Relaxed structures from a DFT study of an adlayer of (CH3)3CN on Mo(321)

They can include metastable forms and reference structures, such as a clean host or a free molecule. Learned potentials proposed many of the starting structures, and made any amorphous part.

A slab (C4H9Mo66N), relaxed in rev-vdW-DF2 with the first 30 atoms held:
80
Lattice="9.9571 0 0 -1.9914 11.1768 0 0 0 27.5" pbc="T T F"
Mo 0 0 6
Mo 7.966 1.863 6
Mo 5.974 3.726 6
Mo 3.983 5.588 6
Mo 1.991 7.451 6
Mo 0 9.314 6
Mo 2.987 0.532 6.841
Mo 0.996 2.395 6.841
Mo 8.961 4.258 6.841
Mo 6.97 6.121 6.841
Mo 4.978 7.983 6.841
Mo 2.987 9.846 6.841
Mo 5.974 1.065 7.683
Mo 3.983 2.927 7.683
Mo 1.991 4.79 7.683
Mo 0 6.653 7.683
Mo 7.966 8.516 7.683
Mo 5.974 10.379 7.683
Mo 8.961 1.597 8.525
Mo 6.97 3.46 8.525
Mo 4.978 5.322 8.525
Mo 2.987 7.185 8.525
Mo 0.996 9.048 8.525
Mo -0.996 10.911 8.525
Mo 3.983 0.266 9.366
Mo 1.991 2.129 9.366
Mo 0 3.992 9.366
Mo 7.966 5.854 9.366
Mo 5.974 7.717 9.366
Mo 3.983 9.58 9.366
Mo 6.99 0.792 10.214
Mo 5 2.656 10.216
Mo 3.006 4.516 10.217
Mo 1.016 6.375 10.222
Mo -0.972 8.231 10.225
Mo 6.992 10.104 10.21
Mo 0.042 1.309 11.061
Mo 7.997 3.171 11.075
Mo 6.008 5.023 11.057
Mo 4.018 6.891 11.074
Mo 2.029 8.755 11.068
Mo 0.04 10.615 11.069
Mo 3.034 1.84 11.91
Mo 1.046 3.705 11.899
Mo -0.974 5.563 11.926
Mo 6.979 7.429 11.902
Mo 5.017 9.3 11.899
Mo 3.021 11.153 11.898
Mo 7.988 0.51 12.765
Mo 6.014 2.394 12.783
Mo 4.027 4.249 12.768
Mo 2.04 6.104 12.775
Mo 0.018 7.945 12.792
Mo 8.008 9.844 12.757
Mo 0.982 1.075 13.485
Mo 8.965 2.866 13.467
Mo 4.965 6.681 13.472
Mo 2.949 8.553 13.486
Mo 0.963 10.385 13.482
Mo 6.949 4.8 13.559
Mo 3.985 1.564 14.216
Mo 1.957 3.463 14.222
Mo -0.058 5.214 14.238
Mo 5.966 9.056 14.228
Mo 3.948 10.891 14.216
Mo 7.87 7.275 14.264
N 8.11 5.498 15.287
H 5.81 4.377 16.284
H 7.955 2.991 16.354
C 7.814 5.14 16.702
H 5.855 6.107 16.711
H -0.469 3.744 16.881
C 6.297 5.123 16.934
C 8.393 3.755 17.019
H -0.398 6.23 17.436
H 8.064 7.203 17.369
C 8.47 6.203 17.597
H 6.071 4.866 17.981
H 8.175 3.47 18.06
H 8.278 5.991 18.66

A slab (C4H9Mo66N), relaxed in rev-vdW-DF2 with the first 30 atoms held:
80
Lattice="9.9571 0 0 -1.9914 11.1768 0 0 0 27.5" pbc="T T F"
Mo 0 0 6
Mo 7.966 1.863 6
Mo 5.974 3.726 6
Mo 3.983 5.588 6
Mo 1.991 7.451 6
Mo 0 9.314 6
Mo 2.987 0.532 6.841
Mo 0.996 2.395 6.841
Mo 8.961 4.258 6.841
Mo 6.97 6.121 6.841
Mo 4.978 7.983 6.841
Mo 2.987 9.846 6.841
Mo 5.974 1.065 7.683
Mo 3.983 2.927 7.683
Mo 1.991 4.79 7.683
Mo 0 6.653 7.683
Mo 7.966 8.516 7.683
Mo 5.974 10.379 7.683
Mo 8.961 1.597 8.525
Mo 6.97 3.46 8.525
Mo 4.978 5.322 8.525
Mo 2.987 7.185 8.525
Mo 0.996 9.048 8.525
Mo -0.996 10.911 8.525
Mo 3.983 0.266 9.366
Mo 1.991 2.129 9.366
Mo 0 3.992 9.366
Mo 7.966 5.854 9.366
Mo 5.974 7.717 9.366
Mo 3.983 9.58 9.366
Mo 6.994 0.78 10.225
Mo 5.001 2.652 10.21
Mo 3.007 4.517 10.214
Mo 1.017 6.382 10.216
Mo -0.977 8.241 10.217
Mo 6.991 10.1 10.222
Mo 0.038 1.304 11.068
Mo 8.005 3.163 11.069
Mo 6.017 5.035 11.061
Mo 4.014 6.896 11.075
Mo 2.025 8.749 11.057
Mo 0.035 10.617 11.074
Mo 3.025 1.849 11.899
Mo 1.03 3.702 11.898
Mo -0.949 5.566 11.91
Mo 7.02 7.431 11.899
Mo 5 9.289 11.926
Mo 2.996 11.154 11.902
Mo 7.984 0.493 12.792
Mo 6.016 2.393 12.758
Mo 4.006 4.236 12.765
Mo 2.03 6.12 12.783
Mo 0.044 7.975 12.768
Mo 8.014 9.83 12.774
Mo 0.957 1.102 13.486
Mo 8.929 2.933 13.482
Mo 6.957 4.801 13.485
Mo 4.982 6.592 13.468
Mo 0.983 10.406 13.472
Mo 2.966 8.526 13.558
Mo 3.975 1.605 14.228
Mo 1.957 3.44 14.216
Mo 0.001 5.289 14.215
Mo 7.93 7.189 14.222
Mo 5.916 8.94 14.239
Mo 3.887 10.999 14.264
N 4.126 9.222 15.288
H 3.961 6.712 16.345
H 1.821 8.103 16.277
C 3.826 8.86 16.701
H 1.87 9.833 16.709
H 5.495 7.457 16.88
C 2.309 8.847 16.931
C 4.4 7.472 17.015
H 5.573 9.942 17.441
H 4.081 10.92 17.378
C 4.484 9.917 17.601
H 2.08 8.588 17.976
H 4.178 7.183 18.054
H 4.29 9.7 18.663

A slab (C4H9Mo66N), relaxed in rev-vdW-DF2 with the first 30 atoms held:
80
Lattice="9.9571 0 0 -1.9914 11.1768 0 0 0 27.5" pbc="T T F"
Mo 0 0 6
Mo 7.966 1.863 6
Mo 5.974 3.726 6
Mo 3.983 5.588 6
Mo 1.991 7.451 6
Mo 0 9.314 6
Mo 2.987 0.532 6.841
Mo 0.996 2.395 6.841
Mo 8.961 4.258 6.841
Mo 6.97 6.121 6.841
Mo 4.978 7.983 6.841
Mo 2.987 9.846 6.841
Mo 5.974 1.065 7.683
Mo 3.983 2.927 7.683
Mo 1.991 4.79 7.683
Mo 0 6.653 7.683
Mo 7.966 8.516 7.683
Mo 5.974 10.379 7.683
Mo 8.961 1.597 8.525
Mo 6.97 3.46 8.525
Mo 4.978 5.322 8.525
Mo 2.987 7.185 8.525
Mo 0.996 9.048 8.525
Mo -0.996 10.911 8.525
Mo 3.983 0.266 9.366
Mo 1.991 2.129 9.366
Mo 0 3.992 9.366
Mo 7.966 5.854 9.366
Mo 5.974 7.717 9.366
Mo 3.983 9.58 9.366
Mo 6.988 0.794 10.208
Mo 4.999 2.653 10.208
Mo 2.995 4.524 10.226
Mo 1.019 6.371 10.207
Mo -0.972 8.24 10.224
Mo 6.995 10.109 10.206
Mo 0.042 1.305 11.065
Mo 8.004 3.172 11.067
Mo 6.014 5.038 11.073
Mo 4.017 6.89 11.094
Mo 2.029 8.743 11.078
Mo 0.043 10.617 11.065
Mo 3.02 1.827 11.899
Mo 1.039 3.7 11.907
Mo -0.944 5.569 11.899
Mo 7.023 7.434 11.88
Mo 5.021 9.281 11.91
Mo 3.031 11.164 11.889
Mo 4.019 4.174 12.747
Mo 8.007 0.514 12.755
Mo 6.013 2.378 12.771
Mo 0.034 7.974 12.758
Mo 7.993 9.831 12.773
Mo 2.022 6.107 12.872
Mo 0.968 1.098 13.491
Mo 8.939 2.936 13.481
Mo 6.921 4.818 13.488
Mo 4.918 6.625 13.548
Mo 0.978 10.385 13.483
Mo 2.984 8.61 13.554
Mo 3.972 1.537 14.228
Mo 2.024 3.391 14.246
Mo -0.101 5.268 14.218
Mo 7.899 7.17 14.197
Mo 5.989 9.036 14.212
Mo 3.981 10.924 14.221
N 3.11 6.813 14.598
H 3.68 4.516 15.873
H 1.834 4.67 16.014
H 0.746 6.867 15.985
C 2.918 6.562 16.057
C 2.841 5.055 16.352
H 1.667 8.326 16.364
H 5.048 6.637 16.544
C 1.634 7.239 16.542
H 4.211 8.215 16.635
C 4.111 7.136 16.841
H 2.868 4.846 17.433
H 1.472 7.05 17.615
H 3.967 6.999 17.924

A slab (C4H9Mo66N), relaxed in rev-vdW-DF2 with the first 30 atoms held:
80
Lattice="9.9571 0 0 -1.9914 11.1768 0 0 0 27.5" pbc="T T F"
Mo 0 0 6
Mo 7.966 1.863 6
Mo 5.974 3.726 6
Mo 3.983 5.588 6
Mo 1.991 7.451 6
Mo 0 9.314 6
Mo 2.987 0.532 6.841
Mo 0.996 2.395 6.841
Mo 8.961 4.258 6.841
Mo 6.97 6.121 6.841
Mo 4.978 7.983 6.841
Mo 2.987 9.846 6.841
Mo 5.974 1.065 7.683
Mo 3.983 2.927 7.683
Mo 1.991 4.79 7.683
Mo 0 6.653 7.683
Mo 7.966 8.516 7.683
Mo 5.974 10.379 7.683
Mo 8.961 1.597 8.525
Mo 6.97 3.46 8.525
Mo 4.978 5.322 8.525
Mo 2.987 7.185 8.525
Mo 0.996 9.048 8.525
Mo -0.996 10.911 8.525
Mo 3.983 0.266 9.366
Mo 1.991 2.129 9.366
Mo 0 3.992 9.366
Mo 7.966 5.854 9.366
Mo 5.974 7.717 9.366
Mo 3.983 9.58 9.366
Mo 6.991 0.786 10.223
Mo 5.003 2.643 10.225
Mo 3.009 4.515 10.21
Mo 1.016 6.38 10.214
Mo -0.974 8.245 10.216
Mo 6.988 10.104 10.216
Mo 0.035 1.303 11.074
Mo 8.003 3.166 11.068
Mo 6.014 5.026 11.069
Mo 4.025 6.897 11.061
Mo 2.022 8.759 11.074
Mo 0.032 10.612 11.055
Mo 2.996 1.839 11.903
Mo 1.034 3.711 11.898
Mo -0.962 5.564 11.898
Mo 7.017 7.429 11.91
Mo 5.028 9.293 11.901
Mo 3.009 11.152 11.925
Mo 8.015 0.516 12.775
Mo 5.992 2.356 12.793
Mo 4.025 4.255 12.757
Mo 2.014 6.098 12.764
Mo 0.039 7.983 12.781
Mo 8.01 9.837 12.769
Mo 0.983 1.091 13.473
Mo 8.923 2.965 13.485
Mo 6.937 4.796 13.482
Mo 4.965 6.663 13.485
Mo 2.991 8.453 13.469
Mo 0.974 10.39 13.558
Mo 1.984 3.468 14.227
Mo -0.036 5.303 14.215
Mo 7.967 7.153 14.216
Mo 5.938 9.05 14.224
Mo 3.925 10.8 14.237
Mo 3.889 1.684 14.263
N 2.128 11.077 15.284
H 1.432 8.615 16.26
H -0.3 10.476 16.417
H 3.14 8.946 16.668
C 1.852 10.711 16.701
H 2.184 0.942 16.901
C 2.096 9.21 16.91
C 0.396 11.047 17.054
H 5.848 0.122 17.338
H 4.64 1.43 17.438
C 4.799 0.35 17.587
H 1.902 8.925 17.956
H 0.188 10.799 18.107
H 4.637 0.119 18.651

A slab (C4H9Mo66N), relaxed in rev-vdW-DF2 with the first 30 atoms held:
80
Lattice="9.9571 0 0 -1.9914 11.1768 0 0 0 27.5" pbc="T T F"
Mo 0 0 6
Mo 7.966 1.863 6
Mo 5.974 3.726 6
Mo 3.983 5.588 6
Mo 1.991 7.451 6
Mo 0 9.314 6
Mo 2.987 0.532 6.841
Mo 0.996 2.395 6.841
Mo 8.961 4.258 6.841
Mo 6.97 6.121 6.841
Mo 4.978 7.983 6.841
Mo 2.987 9.846 6.841
Mo 5.974 1.065 7.683
Mo 3.983 2.927 7.683
Mo 1.991 4.79 7.683
Mo 0 6.653 7.683
Mo 7.966 8.516 7.683
Mo 5.974 10.379 7.683
Mo 8.961 1.597 8.525
Mo 6.97 3.46 8.525
Mo 4.978 5.322 8.525
Mo 2.987 7.185 8.525
Mo 0.996 9.048 8.525
Mo -0.996 10.911 8.525
Mo 3.983 0.266 9.366
Mo 1.991 2.129 9.366
Mo 0 3.992 9.366
Mo 7.966 5.854 9.366
Mo 5.974 7.717 9.366
Mo 3.983 9.58 9.366
Mo 6.992 0.793 10.216
Mo 4.997 2.653 10.217
Mo 3.008 4.512 10.222
Mo 1.019 6.369 10.225
Mo -0.974 8.241 10.21
Mo 6.99 10.106 10.214
Mo 0.031 1.308 11.075
Mo 7.999 3.161 11.056
Mo 6.009 5.029 11.074
Mo 4.02 6.892 11.068
Mo 2.031 8.752 11.069
Mo 0.042 10.623 11.061
Mo 3.037 1.842 11.9
Mo 1.018 3.701 11.925
Mo -0.987 5.566 11.903
Mo 7.008 7.437 11.899
Mo 5.012 9.29 11.898
Mo 3.034 11.154 11.91
Mo 8.005 0.531 12.783
Mo 6.019 2.386 12.768
Mo 4.031 4.242 12.775
Mo 2.009 6.082 12.793
Mo 0.042 7.981 12.758
Mo 7.988 9.824 12.765
Mo 0.999 1.003 13.468
Mo 6.957 4.818 13.472
Mo 4.94 6.691 13.486
Mo 2.954 8.522 13.482
Mo 0.982 10.389 13.485
Mo 8.94 2.938 13.558
Mo 3.948 1.6 14.222
Mo 1.934 3.351 14.237
Mo 7.958 7.193 14.229
Mo 5.939 9.028 14.216
Mo 3.985 10.878 14.216
Mo -0.096 5.411 14.264
N 0.142 3.632 15.286
H -0.139 1.119 16.313
H 7.755 2.627 16.303
C -0.151 3.266 16.7
H 1.442 1.774 16.827
H 7.907 4.344 16.758
C 0.353 1.845 16.984
C 8.295 3.332 16.958
H 1.667 4.235 17.425
H 0.235 5.3 17.395
C 0.58 4.273 17.602
H 0.135 1.554 18.024
H 8.071 3.072 18.004
H 0.39 4.054 18.663

A slab (C8H18Mo66N2), relaxed in rev-vdW-DF2 with the first 30 atoms held:
94
Lattice="9.9571 0 0 -1.9914 11.1768 0 0 0 27.5" pbc="T T F"
Mo 0 0 6
Mo 7.966 1.863 6
Mo 5.974 3.726 6
Mo 3.983 5.588 6
Mo 1.991 7.451 6
Mo 0 9.314 6
Mo 2.987 0.532 6.841
Mo 0.996 2.395 6.841
Mo 8.961 4.258 6.841
Mo 6.97 6.121 6.841
Mo 4.978 7.983 6.841
Mo 2.987 9.846 6.841
Mo 5.974 1.065 7.683
Mo 3.983 2.927 7.683
Mo 1.991 4.79 7.683
Mo 0 6.653 7.683
Mo 7.966 8.516 7.683
Mo 5.974 10.379 7.683
Mo 8.961 1.597 8.525
Mo 6.97 3.46 8.525
Mo 4.978 5.322 8.525
Mo 2.987 7.185 8.525
Mo 0.996 9.048 8.525
Mo -0.996 10.911 8.525
Mo 3.983 0.266 9.366
Mo 1.991 2.129 9.366
Mo 0 3.992 9.366
Mo 7.966 5.854 9.366
Mo 5.974 7.717 9.366
Mo 3.983 9.58 9.366
Mo 6.993 0.784 10.22
Mo 5.001 2.656 10.207
Mo 3.004 4.52 10.211
Mo 1.017 6.38 10.222
Mo -0.977 8.233 10.228
Mo 6.993 10.1 10.221
Mo 6.011 5.031 11.039
Mo 0.04 1.307 11.063
Mo 7.996 3.169 11.076
Mo 4.01 6.901 11.075
Mo 2.023 8.748 11.058
Mo 0.037 10.611 11.071
Mo 3.033 1.851 11.896
Mo 1.04 3.701 11.89
Mo -0.965 5.563 11.922
Mo 6.995 7.428 11.903
Mo 4.998 9.296 11.921
Mo 2.992 11.152 11.899
Mo 4.03 4.247 12.75
Mo 7.98 0.486 12.784
Mo 6.027 2.413 12.758
Mo 2.059 6.12 12.777
Mo 0.038 7.946 12.796
Mo 8.023 9.834 12.77
Mo 0.979 1.075 13.483
Mo 8.964 2.844 13.47
Mo 5 6.606 13.457
Mo 0.978 10.391 13.47
Mo 6.963 4.802 13.571
Mo 2.96 8.547 13.57
Mo 3.988 1.628 14.218
Mo 1.949 3.468 14.214
Mo -0.027 5.201 14.227
Mo 5.899 8.973 14.245
Mo 7.885 7.244 14.271
Mo 3.881 11.033 14.26
N 8.147 5.433 15.295
N 4.094 9.261 15.295
H 7.583 2.917 16.228
H 2.362 7.358 16.267
H 4.041 6.793 16.416
H 5.78 4.72 16.451
H 9.285 3.307 16.608
C 7.926 5.017 16.709
C 3.793 8.943 16.717
H 1.771 9.765 16.664
C 3.301 7.495 16.831
C 8.238 3.523 16.878
H 6.237 6.351 17.006
C 6.47 5.28 17.105
H 5.884 8.495 17.156
C 2.702 9.889 17.239
H 3.019 10.944 17.153
H -0.036 5.654 17.33
H 8.679 6.927 17.455
C 5.077 9.144 17.536
H 5.42 10.189 17.466
C 8.868 5.85 17.593
H 8.078 3.207 17.922
H 3.117 7.227 17.884
H 6.287 4.977 18.148
H 2.49 9.685 18.301
H 4.913 8.899 18.597
H 8.726 5.605 18.657

A slab (C8H18Mo66N2), relaxed in rev-vdW-DF2 with the first 30 atoms held:
94
Lattice="9.9571 0 0 -1.9914 11.1768 0 0 0 27.5" pbc="T T F"
Mo 0 0 6
Mo 7.966 1.863 6
Mo 5.974 3.726 6
Mo 3.983 5.588 6
Mo 1.991 7.451 6
Mo 0 9.314 6
Mo 2.987 0.532 6.841
Mo 0.996 2.395 6.841
Mo 8.961 4.258 6.841
Mo 6.97 6.121 6.841
Mo 4.978 7.983 6.841
Mo 2.987 9.846 6.841
Mo 5.974 1.065 7.683
Mo 3.983 2.927 7.683
Mo 1.991 4.79 7.683
Mo 0 6.653 7.683
Mo 7.966 8.516 7.683
Mo 5.974 10.379 7.683
Mo 8.961 1.597 8.525
Mo 6.97 3.46 8.525
Mo 4.978 5.322 8.525
Mo 2.987 7.185 8.525
Mo 0.996 9.048 8.525
Mo -0.996 10.911 8.525
Mo 3.983 0.266 9.366
Mo 1.991 2.129 9.366
Mo 0 3.992 9.366
Mo 7.966 5.854 9.366
Mo 5.974 7.717 9.366
Mo 3.983 9.58 9.366
Mo 6.992 0.784 10.221
Mo 5 2.656 10.207
Mo 3.004 4.52 10.212
Mo 1.017 6.38 10.222
Mo -0.977 8.233 10.227
Mo 6.993 10.1 10.221
Mo 6.013 5.03 11.041
Mo 0.04 1.308 11.062
Mo 7.996 3.169 11.076
Mo 4.01 6.901 11.074
Mo 2.023 8.748 11.059
Mo 0.037 10.612 11.071
Mo 3.032 1.85 11.896
Mo 1.041 3.702 11.89
Mo -0.966 5.562 11.924
Mo 6.994 7.428 11.901
Mo 4.997 9.296 11.921
Mo 2.992 11.152 11.899
Mo 7.98 0.486 12.785
Mo 6.026 2.412 12.761
Mo 4.029 4.247 12.75
Mo 2.057 6.119 12.778
Mo 0.038 7.947 12.794
Mo 8.022 9.836 12.768
Mo 0.978 1.075 13.483
Mo 8.963 2.846 13.467
Mo 4.999 6.606 13.453
Mo 0.977 10.391 13.47
Mo 6.963 4.801 13.571
Mo 2.959 8.547 13.573
Mo 3.986 1.626 14.217
Mo 1.948 3.469 14.213
Mo -0.03 5.202 14.231
Mo 5.898 8.972 14.245
Mo 7.883 7.248 14.268
Mo 3.879 11.03 14.262
N 8.147 5.448 15.298
N 4.099 9.258 15.299
H 7.993 2.915 16.303
H 5.869 4.326 16.339
H 2.255 7.462 16.265
H 3.888 6.776 16.404
C 7.894 5.055 16.711
C 3.798 8.938 16.721
H 1.84 9.904 16.715
H -0.408 3.627 16.817
H 5.957 6.044 16.798
C 3.203 7.528 16.826
C 8.459 3.654 16.98
C 6.386 5.051 16.991
H 5.852 8.321 17.125
H 3.18 10.983 17.194
C 2.787 9.954 17.274
H -0.278 6.09 17.423
H 8.207 7.098 17.419
C 5.105 9.03 17.523
H 5.528 10.045 17.459
C 8.594 6.084 17.614
H 3.003 7.268 17.878
H 8.256 3.344 18.018
H 6.185 4.779 18.04
H 2.58 9.753 18.337
H 4.936 8.787 18.584
H 8.427 5.85 18.677

A slab (C8H18Mo66N2), relaxed in rev-vdW-DF2 with the first 30 atoms held:
94
Lattice="9.9571 0 0 -1.9914 11.1768 0 0 0 27.5" pbc="T T F"
Mo 0 0 6
Mo 7.966 1.863 6
Mo 5.974 3.726 6
Mo 3.983 5.588 6
Mo 1.991 7.451 6
Mo 0 9.314 6
Mo 2.987 0.532 6.841
Mo 0.996 2.395 6.841
Mo 8.961 4.258 6.841
Mo 6.97 6.121 6.841
Mo 4.978 7.983 6.841
Mo 2.987 9.846 6.841
Mo 5.974 1.065 7.683
Mo 3.983 2.927 7.683
Mo 1.991 4.79 7.683
Mo 0 6.653 7.683
Mo 7.966 8.516 7.683
Mo 5.974 10.379 7.683
Mo 8.961 1.597 8.525
Mo 6.97 3.46 8.525
Mo 4.978 5.322 8.525
Mo 2.987 7.185 8.525
Mo 0.996 9.048 8.525
Mo -0.996 10.911 8.525
Mo 3.983 0.266 9.366
Mo 1.991 2.129 9.366
Mo 0 3.992 9.366
Mo 7.966 5.854 9.366
Mo 5.974 7.717 9.366
Mo 3.983 9.58 9.366
Mo 6.992 0.784 10.221
Mo 5 2.657 10.207
Mo 3.004 4.52 10.211
Mo 1.017 6.38 10.221
Mo -0.977 8.233 10.227
Mo 6.993 10.1 10.221
Mo 6.011 5.03 11.04
Mo 0.039 1.308 11.062
Mo 7.996 3.169 11.076
Mo 4.009 6.9 11.074
Mo 2.022 8.748 11.057
Mo 0.036 10.612 11.071
Mo 3.032 1.85 11.896
Mo 1.04 3.701 11.89
Mo -0.966 5.563 11.923
Mo 6.993 7.428 11.903
Mo 4.996 9.296 11.921
Mo 2.991 11.152 11.898
Mo 7.979 0.486 12.785
Mo 6.026 2.413 12.76
Mo 4.03 4.247 12.75
Mo 2.057 6.119 12.776
Mo 0.036 7.946 12.795
Mo 8.021 9.835 12.77
Mo 0.978 1.076 13.483
Mo 8.963 2.845 13.469
Mo 4.999 6.605 13.457
Mo 0.976 10.391 13.469
Mo 6.964 4.803 13.573
Mo 2.957 8.546 13.567
Mo 3.987 1.627 14.218
Mo 1.948 3.468 14.213
Mo -0.028 5.202 14.228
Mo 5.894 8.972 14.246
Mo 7.882 7.247 14.271
Mo 3.878 11.031 14.26
N 8.148 5.439 15.296
N 4.085 9.257 15.294
H 7.645 2.925 16.246
H 2.403 7.293 16.255
H 4.1 6.791 16.419
H 5.795 4.674 16.464
H 1.717 9.671 16.623
H 9.331 3.356 16.654
C 7.931 5.037 16.713
C 3.769 8.932 16.713
C 3.331 7.467 16.826
C 8.274 3.552 16.902
H 6.205 6.331 16.974
C 6.468 5.271 17.102
H 2.908 10.901 17.127
H 5.868 8.565 17.192
C 2.632 9.835 17.213
H -0.049 5.742 17.32
H 8.622 6.972 17.453
H 5.336 10.242 17.479
C 8.851 5.902 17.591
C 5.031 9.187 17.552
H 8.101 3.241 17.945
H 3.149 7.195 17.878
H 6.293 4.991 18.153
H 2.411 9.625 18.271
H 4.855 8.945 18.612
H 8.724 5.654 18.656

A slab (C8H18Mo66N2), relaxed in rev-vdW-DF2 with the first 30 atoms held:
94
Lattice="9.9571 0 0 -1.9914 11.1768 0 0 0 27.5" pbc="T T F"
Mo 0 0 6
Mo 7.966 1.863 6
Mo 5.974 3.726 6
Mo 3.983 5.588 6
Mo 1.991 7.451 6
Mo 0 9.314 6
Mo 2.987 0.532 6.841
Mo 0.996 2.395 6.841
Mo 8.961 4.258 6.841
Mo 6.97 6.121 6.841
Mo 4.978 7.983 6.841
Mo 2.987 9.846 6.841
Mo 5.974 1.065 7.683
Mo 3.983 2.927 7.683
Mo 1.991 4.79 7.683
Mo 0 6.653 7.683
Mo 7.966 8.516 7.683
Mo 5.974 10.379 7.683
Mo 8.961 1.597 8.525
Mo 6.97 3.46 8.525
Mo 4.978 5.322 8.525
Mo 2.987 7.185 8.525
Mo 0.996 9.048 8.525
Mo -0.996 10.911 8.525
Mo 3.983 0.266 9.366
Mo 1.991 2.129 9.366
Mo 0 3.992 9.366
Mo 7.966 5.854 9.366
Mo 5.974 7.717 9.366
Mo 3.983 9.58 9.366
Mo 6.995 0.788 10.194
Mo 4.997 2.655 10.217
Mo 3.008 4.522 10.2
Mo 1.001 6.394 10.222
Mo -0.973 8.236 10.201
Mo 6.981 10.114 10.232
Mo 0.036 1.301 11.091
Mo 8.003 3.156 11.067
Mo 6.014 5.033 11.061
Mo 4.027 6.904 11.066
Mo 2.025 8.76 11.089
Mo 0.036 10.615 11.085
Mo 3.042 1.849 11.867
Mo 1.032 3.683 11.901
Mo -0.947 5.573 11.889
Mo 7.021 7.422 11.896
Mo 5.044 9.293 11.876
Mo 3.042 11.147 11.899
Mo 6.023 2.389 12.742
Mo 2.045 6.038 12.727
Mo 8.008 9.766 12.747
Mo 4.02 4.239 12.77
Mo 7.989 0.523 12.862
Mo 0.049 7.972 12.889
Mo 6.955 4.788 13.475
Mo 4.938 6.693 13.492
Mo 2.947 8.488 13.535
Mo 0.931 1.038 13.559
Mo 8.96 3.02 13.558
Mo 0.97 10.465 13.56
Mo 3.931 1.617 14.199
Mo 2.013 3.408 14.216
Mo 0.035 5.284 14.239
Mo 7.881 7.097 14.23
Mo 5.957 8.989 14.225
Mo 3.904 10.893 14.203
N 9.057 1.23 14.603
N 1.161 8.657 14.611
H 1.811 6.339 15.813
H 7.495 10.111 15.776
H 6.664 1.353 15.952
H 5.681 10.309 16.034
C 8.828 0.988 16.055
H -0.02 6.483 16.077
C 1.047 8.378 16.072
H -1.116 8.581 16.125
C 6.71 10.658 16.332
H 7.616 2.784 16.356
C 1.004 6.868 16.352
H -0.232 10.098 16.418
C 7.554 1.696 16.526
H 3.193 8.478 16.487
H 1.001 1.05 16.56
C -0.225 9.016 16.623
H 2.337 10.049 16.606
H 0.165 2.619 16.681
C 2.26 8.966 16.815
C 0.059 1.537 16.864
H 1.105 6.647 17.426
H 6.807 10.411 17.401
H 7.372 1.502 17.595
H -0.319 8.845 17.707
H -0.093 1.375 17.943
H 2.154 8.828 17.903

A slab (C12H27Mo66N3), relaxed in rev-vdW-DF2 with the first 30 atoms held:
108
Lattice="9.9571 0 0 -1.9914 11.1768 0 0 0 27.5" pbc="T T F"
Mo 0 0 6
Mo 7.966 1.863 6
Mo 5.974 3.726 6
Mo 3.983 5.588 6
Mo 1.991 7.451 6
Mo 0 9.314 6
Mo 2.987 0.532 6.841
Mo 0.996 2.395 6.841
Mo 8.961 4.258 6.841
Mo 6.97 6.121 6.841
Mo 4.978 7.983 6.841
Mo 2.987 9.846 6.841
Mo 5.974 1.065 7.683
Mo 3.983 2.927 7.683
Mo 1.991 4.79 7.683
Mo 0 6.653 7.683
Mo 7.966 8.516 7.683
Mo 5.974 10.379 7.683
Mo 8.961 1.597 8.525
Mo 6.97 3.46 8.525
Mo 4.978 5.322 8.525
Mo 2.987 7.185 8.525
Mo 0.996 9.048 8.525
Mo -0.996 10.911 8.525
Mo 3.983 0.266 9.366
Mo 1.991 2.129 9.366
Mo 0 3.992 9.366
Mo 7.966 5.854 9.366
Mo 5.974 7.717 9.366
Mo 3.983 9.58 9.366
Mo 6.992 0.782 10.227
Mo 5.004 2.662 10.199
Mo 2.999 4.524 10.2
Mo 1.015 6.386 10.211
Mo -0.988 8.245 10.235
Mo 6.994 10.092 10.212
Mo 6.01 5.032 11.028
Mo 0.036 1.298 11.069
Mo 8 3.171 11.073
Mo 4.01 6.911 11.072
Mo 2.029 8.761 11.069
Mo 0.032 10.613 11.096
Mo 3.036 1.841 11.894
Mo 1.048 3.716 11.873
Mo -0.97 5.557 11.911
Mo 7.001 7.417 11.894
Mo 5.014 9.297 11.922
Mo 3.003 11.155 11.881
Mo 6.026 2.412 12.749
Mo 4.045 4.247 12.732
Mo 7.979 0.497 12.768
Mo 2.074 6.124 12.772
Mo 0.045 7.885 12.774
Mo 8.017 9.826 12.864
Mo 5.012 6.598 13.449
Mo 0.998 1.161 13.542
Mo 8.977 2.846 13.476
Mo 0.935 10.344 13.534
Mo 6.961 4.806 13.586
Mo 2.929 8.552 13.596
Mo 4.008 1.649 14.201
Mo 1.981 3.514 14.214
Mo -0.003 5.193 14.21
Mo 3.846 11.035 14.244
Mo 7.904 7.196 14.297
Mo 5.831 8.936 14.252
N -0.899 10.566 14.592
N 8.17 5.348 15.304
N 4.091 9.286 15.33
H -0.341 8.307 15.863
H 6.66 10.59 15.913
C -1.124 10.35 16.048
H 8.737 2.843 16.096
H 7.786 8.447 16.067
H 6.957 3.01 16.173
H 9.524 0.894 16.316
H 1.662 8.757 16.308
C -1.16 8.847 16.373
H 2.579 7.245 16.453
H 0.984 10.653 16.514
C 7.516 10.986 16.495
H 1.974 0.934 16.676
C 7.9 3.3 16.663
C 8.069 4.823 16.695
H 5.946 5.242 16.839
C 3.772 9.039 16.765
C 0.004 11.021 16.846
H 4.978 7.252 16.863
C 2.458 8.257 16.876
H 0.277 4.695 16.98
H 2.937 11.054 17.008
C 6.867 5.443 17.407
C 4.874 8.199 17.408
H 5.84 8.726 17.392
H 4.657 10.911 17.448
C -0.598 5.177 17.455
H -0.43 6.265 17.458
H 6.995 6.531 17.497
H -1.094 8.653 17.455
C 3.684 10.396 17.482
H 7.335 10.796 17.566
H 7.918 2.877 17.682
H 2.141 8.163 17.928
H -0.103 10.828 17.926
H 6.755 5.024 18.42
H -0.65 4.829 18.5
H 4.628 7.97 18.459
H 3.401 10.265 18.539
